Relaxed surfaces of AuCs2 (P42/mnm)

Miller indices refer to the conventional cell with roughly a = 8.7 Å, c = 5.2 Å. A slab's termination, or an adsorbate's site, needn't be the most stable one. Unless it was free, the lattice is the bulk crystal's, which may come from another functional.

A (110) slab with OH added as an adsorbate (Au8Cs16HO, net moment 4.8 μB), relaxed in r2SCAN with the first 12 atoms held:
26
Lattice="10.4187 0 0 0 12.2994 0 0 0 27.5168" pbc="T T F"
Cs 0 0 6.916
Cs 5.209 0 6.916
Au 2.605 0 9.333
Au 7.814 0 9.333
Cs 2.605 3.704 9.396
Cs 7.814 3.704 9.396
Cs 2.605 8.595 9.396
Cs 7.814 8.595 9.396
Au 0 6.15 9.564
Au 5.209 6.15 9.564
Cs 0 0 11.859
Cs 5.209 0 11.859
Cs 5.318 6.181 13.131
Cs 10.31 6.181 13.131
Cs 7.814 2.407 15.439
Au 2.605 6.266 15.364
Au 5.25 -0.001 15.482
Au 10.378 -0.001 15.482
Cs 2.605 9.899 15.631
Cs 7.814 9.803 15.781
Cs 2.605 2.487 15.899
Au 7.814 6.033 15.885
Cs 0.393 5.686 18.07
Cs 4.816 5.686 18.07
O 2.605 3.973 18.392
H 2.605 3.354 19.129
